Relaxed surfaces of Sc2CrCo3 (P63/mmc)

Miller indices refer to the conventional cell with roughly a = 4.9 Å, c = 7.8 Å. A slab's termination, or an adsorbate's site, needn't be the most stable one. Unless it was free, the lattice is the bulk crystal's, which may come from another functional.

A (10-10) slab (18 Co, 6 Cr and 12 Sc atoms, net moment 5.6 μB), relaxed in r2SCAN+rVV10:
36
Lattice="4.9607 0 0 0 7.5838 0 0 0 26.4399" pbc="T T F"
Sc 0 4.081 7.331
Sc 0 7.268 7.304
Co 2.48 5.672 7.485
Co 1.141 1.894 8.331
Co 3.82 1.894 8.331
Cr 2.48 0.022 8.763
Cr 2.48 3.78 8.83
Co 1.164 5.698 9.557
Co 3.797 5.698 9.557
Sc 0 0.492 10.337
Sc 0 3.367 10.346
Co 2.48 1.939 10.429
Co 0 5.74 11.743
Sc 2.48 4.297 11.784
Sc 2.48 7.146 11.761
Co 1.268 1.907 12.506
Co 3.693 1.907 12.506
Cr 0 0 13.22
Cr 0 3.792 13.22
Co 1.268 5.676 13.934
Co 3.693 5.676 13.934
Sc 2.48 0.438 14.679
Co 0 1.844 14.696
Sc 2.48 3.287 14.656
Co 2.48 5.645 16.011
Sc 0 4.216 16.094
Sc 0 7.092 16.103
Co 1.164 1.886 16.883
Co 3.797 1.886 16.883
Cr 2.48 3.804 17.609
Cr 2.48 7.562 17.677
Co 1.141 5.69 18.109
Co 3.82 5.69 18.109
Co 2.48 1.912 18.955
Sc 0 0.316 19.135
Sc 0 3.503 19.108

A (10-12) slab (24 Co, 8 Cr and 16 Sc atoms, net moment 9 μB), relaxed in r2SCAN+rVV10:
48
Lattice="4.9607 0 0 0 11.4603 0 0 0 26.0443" pbc="T T F"
Sc 0 2.379 7.345
Sc 2.48 8.868 7.825
Co 1.164 11.275 7.947
Co 3.796 11.275 7.947
Cr 0 7.232 8.313
Co 0 4.823 8.389
Cr 2.48 1.728 8.609
Sc 2.48 5.69 8.95
Co 0 9.63 9.113
Co 1.208 3.439 9.684
Co 3.752 3.439 9.684
Sc 0 0.957 10.041
Sc 2.48 10.65 10.22
Co 1.284 8.099 10.449
Co 3.677 8.099 10.449
Sc 0 5.681 10.891
Co 2.48 1.837 11.125
Cr 2.48 4.299 11.582
Cr 0 9.984 11.633
Co 2.48 6.704 11.928
Sc 0 2.869 12.184
Co 1.299 0.351 12.598
Co 3.662 0.351 12.598
Sc 2.48 9.295 12.925
Sc 0 7.558 13.12
Co 1.181 5.042 13.446
Co 3.779 5.042 13.446
Sc 2.48 2.524 13.861
Co 0 10.149 14.116
Cr 2.48 6.869 14.411
Cr 0 1.094 14.462
Co 0 3.556 14.919
Sc 2.48 11.172 15.153
Co 1.196 8.754 15.595
Co 3.764 8.754 15.595
Sc 0 6.204 15.825
Sc 2.48 4.436 16.003
Co 1.272 1.954 16.36
Co 3.689 1.954 16.36
Co 2.48 7.223 16.932
Sc 0 11.164 17.094
Cr 0 3.665 17.435
Co 2.48 0.57 17.655
Cr 2.48 9.621 17.731
Co 1.316 5.578 18.097
Co 3.645 5.578 18.097
Sc 0 7.986 18.219
Sc 2.48 3.014 18.699

A (0001) slab (24 Co, 8 Cr and 16 Sc atoms, net moment 4.3 μB), relaxed in r2SCAN+rVV10:
48
Lattice="4.9607 0 0 0 8.5921 0 0 0 30.0676" pbc="T T F"
Cr 0 8.361 6.976
Sc 2.48 1.353 7.548
Sc 0 5.38 7.51
Co 2.48 5.58 8.892
Co 0 1.462 8.975
Co 1.25 3.463 8.954
Co 3.711 3.463 8.954
Co 1.307 7.673 8.999
Co 3.654 7.673 8.999
Sc 0 5.669 10.423
Sc 2.48 1.378 10.459
Cr 0 8.539 10.909
Cr 2.48 4.251 11.023
Sc 0 2.789 11.535
Sc 2.48 7.118 11.498
Co 1.284 0.704 12.959
Co 3.677 0.704 12.959
Co 2.48 2.793 13.009
Co 1.205 5.007 12.997
Co 3.756 5.007 12.997
Co 0 7.074 12.97
Sc 0 2.873 14.498
Sc 2.48 7.151 14.47
Cr 0 0.003 14.984
Cr 2.48 4.293 15.083
Sc 2.48 1.423 15.57
Sc 0 5.737 15.598
Co 0 1.503 17.059
Co 1.197 3.592 17.109
Co 3.764 3.592 17.109
Co 2.48 5.815 17.097
Co 1.276 7.882 17.071
Co 3.685 7.882 17.071
Sc 2.48 1.507 18.533
Sc 0 5.77 18.569
Cr 0 0.045 19.045
Cr 2.48 4.349 19.158
Sc 0 2.918 19.609
Sc 2.48 7.22 19.644
Co 1.23 0.833 21.113
Co 3.73 0.833 21.113
Co 2.48 2.834 21.093
Co 1.173 5.215 21.069
Co 3.787 5.215 21.069
Co 0 7.309 21.176
Sc 0 2.943 22.519
Sc 2.48 7.508 22.558
Cr 2.48 4.527 23.092

A (11-22) slab (30 Co, 10 Cr and 20 Sc atoms, net moment 3.2 μB), relaxed in r2SCAN+rVV10:
60
Lattice="8.5921 0 0 0 9.0621 0 0 0 25.2785" pbc="T T F"
Co 2.866 8.896 7.672
Sc 7.087 0.996 7.957
Sc 5.636 5.532 7.959
Cr 4.288 1.733 8.226
Cr 8.572 5.928 8.171
Co 0.736 8.428 8.417
Sc 1.386 2.111 8.519
Co 7.738 3.67 8.546
Co 3.478 4.005 8.511
Co 5.004 8.272 8.467
Sc 2.811 6.523 8.587
Co 7.159 7.749 9.321
Co 5.717 3.271 9.463
Sc 2.878 9.035 10.248
Sc 1.439 4.467 10.302
Cr 0.003 0.383 10.499
Co 3.54 2.628 10.547
Co 7.889 2.643 10.507
Cr 4.293 4.934 10.523
Co 0.745 7.128 10.495
Co 5.048 7.19 10.463
Sc 5.749 0.817 10.721
Sc 7.152 5.35 10.687
Co 1.517 2.001 11.59
Co 2.796 6.557 11.576
Sc 5.738 3.194 12.369
Sc 7.16 7.715 12.365
Co 7.872 1.292 12.632
Cr 0 3.631 12.639
Co 5.017 5.841 12.609
Co 0.72 5.971 12.647
Cr 4.296 8.162 12.639
Co 3.575 1.422 12.67
Sc 2.854 4.068 12.91
Sc 1.432 8.609 12.914
Co 5.797 0.705 13.702
Co 7.075 5.262 13.689
Sc 1.44 1.912 14.591
Sc 2.843 6.446 14.558
Co 5.052 4.634 14.731
Co 3.544 0.072 14.816
Co 7.847 0.134 14.783
Cr 4.3 2.329 14.756
Co 0.703 4.62 14.772
Cr 8.589 6.879 14.779
Sc 7.153 2.796 14.977
Sc 5.714 7.289 15.031
Co 2.876 3.992 15.815
Co 1.433 8.576 15.958
Sc 5.781 0.74 16.692
Co 0.854 3.593 16.733
Co 5.114 3.258 16.768
Sc 7.206 5.151 16.76
Co 3.589 8.053 16.811
Co 7.856 7.897 16.862
Cr 0.02 1.334 17.108
Cr 4.304 5.529 17.053
Sc 2.956 1.73 17.319
Sc 1.505 6.267 17.322
Co 5.726 7.429 17.607
